Relaxed structures: I4/mmm La2O2Te(103) on I4/mmm Pr2O2Te(103)

1 cell of La2O2Te(103) on 1 of Pr2O2Te(103), with [010] along [010]; the film is strained by −0.8% and −0.8% in the plane and +0.8% along its normal. The learned potential PET-MAD placed the film on the substrate, for up to three pairs of terminations. DFT then relaxed up to 6 Å on each side of the interface, with the rest of the substrate held and the rest of the film rigid, and the same atoms of each slab alone.

The interface (14 La, 28 O, 14 Pr and 14 Te atoms), relaxed in r2SCAN+rVV10:
70
Lattice="4.0784 0 0 -2.0392 8.9149 0 0 0 53.76" pbc="T T F"
O 2.041 4.009 6.738
Pr 2.037 1.741 7.431
Pr -0.005 4.88 7.449
Te 2.033 7.85 7.421
O -0.001 2.65 8.185
O 2.04 1.31 9.698
Pr -0.002 7.916 10.316
Te 2.039 5.051 10.386
Pr -0.001 2.165 10.541
O 2.039 8.82 11.171
O 0 7.437 12.671
Pr 0 5.178 13.344
Te 2.039 2.28 13.413
Pr 2.039 8.296 13.482
O 2.039 6.038 14.155
O 0 4.638 15.638
Pr 0 2.38 16.311
Pr 2.039 5.498 16.449
Te 0 8.396 16.38
O 2.039 3.239 17.121
O 0 1.84 18.605
Te 0 5.597 19.346
Pr 2.039 8.496 19.277
Pr 2.039 2.699 19.415
O 2.039 0.44 20.088
O 2.039 7.971 21.579
Te 0 2.822 22.325
Pr 2.04 5.714 22.256
Pr 0 8.839 22.392
O 0.001 6.58 23.069
O 2.04 5.192 24.56
Pr 2.041 2.932 25.234
Te 0.002 0.046 25.285
Pr 0.001 6.064 25.369
O 0.002 3.8 26.054
O 2.041 2.406 27.548
La 2.041 0.139 28.236
Te 2.042 6.178 28.282
La 0.002 3.294 28.363
O 0.003 1.021 29.063
O 0.003 8.533 30.561
La 0.003 6.261 31.249
Te 2.042 3.386 31.318
La 0.002 0.503 31.387
O 2.042 7.14 32.073
O 0.003 5.734 33.576
Te 2.043 0.581 34.328
La 0.002 3.47 34.26
La 2.042 6.608 34.401
O 2.041 4.34 35.09
O 0.003 2.934 36.59
La 0.002 0.67 37.274
Te 0.003 6.695 37.342
La 2.042 3.808 37.415
O 2.041 1.539 38.104
O 0.003 0.133 39.604
La 2.041 6.784 40.288
La 2.042 1.007 40.429
Te 0.003 3.894 40.356
O 0.002 7.653 41.118
O 2.041 6.267 42.599
La 2.039 4.01 43.232
Te 0.002 1.122 43.383
La 0 7.173 43.455
O 0.001 4.864 44.076
O 2.04 3.529 45.589
La 2.033 1.298 46.32
La 0 4.436 46.342
Te 2.035 7.234 46.35
O 0.001 2.17 47.031

The slab of I4/mmm Pr2O2Te(103) alone (14 O, 14 Pr and 7 Te atoms), relaxed in r2SCAN+rVV10:
35
Lattice="4.0784 0 0 -2.0392 8.9149 0 0 0 33.6" pbc="T T F"
O 2.041 4.009 7.159
Te 2.033 7.85 7.841
Pr 2.037 1.741 7.852
Pr -0.005 4.88 7.87
O -0.001 2.65 8.605
O 2.04 1.31 10.118
Pr -0.002 7.916 10.736
Te 2.039 5.051 10.807
Pr -0.001 2.165 10.961
O 2.039 8.82 11.591
O 0 7.437 13.092
Te 2.039 2.28 13.833
Pr 0 5.178 13.764
Pr 2.039 8.296 13.902
O 2.039 6.038 14.575
O 0 4.638 16.058
Pr 0 2.38 16.731
Te 0 8.396 16.8
Pr 2.039 5.498 16.869
O 2.039 3.239 17.541
O 0 1.84 19.025
Pr 2.039 8.496 19.697
Pr 2.039 2.699 19.835
Te 0 5.597 19.766
O 2.039 0.44 20.508
O 2.039 7.949 21.983
Pr 2.039 5.69 22.614
Te 0 2.807 22.777
Pr 0 8.826 22.833
O 0 6.527 23.429
O 2.039 5.189 24.948
Pr 2.039 2.973 25.688
Pr 0 6.084 25.68
Te 2.039 8.888 25.704
O 0 3.839 26.434

The strained slab of I4/mmm La2O2Te(103) alone (14 La, 14 O and 7 Te atoms), relaxed in r2SCAN+rVV10:
35
Lattice="4.0784 0 0 -2.0392 8.9149 0 0 0 33.6" pbc="T T F"
O 2.043 2.429 7.075
La 2.043 0.167 7.792
La 0.002 3.312 7.789
Te 2.042 6.278 7.781
O 0.004 1.077 8.531
O 0.004 8.642 10.06
Te 2.044 3.454 10.746
La 0.004 6.33 10.684
La 0.004 0.584 10.896
O 2.044 7.23 11.544
O 0.004 5.824 13.033
La 0.004 3.56 13.717
Te 2.044 0.67 13.785
La 2.044 6.698 13.858
O 2.042 4.429 14.547
O 0.004 3.023 16.047
La 0.004 0.759 16.731
Te 0.005 6.785 16.799
La 2.044 3.897 16.872
O 2.042 1.629 17.561
O 0.004 0.223 19.061
La 2.043 6.873 19.745
Te 0.005 3.984 19.813
La 2.044 1.096 19.886
O 0.003 7.743 20.575
O 2.043 6.357 22.056
La 2.041 4.099 22.689
Te 0.003 1.212 22.839
La 0.002 7.263 22.912
O 0.002 4.954 23.533
O 2.041 3.618 25.046
La 2.035 1.387 25.776
La 0.001 4.526 25.799
Te 2.036 7.324 25.807
O 0.002 2.259 26.488
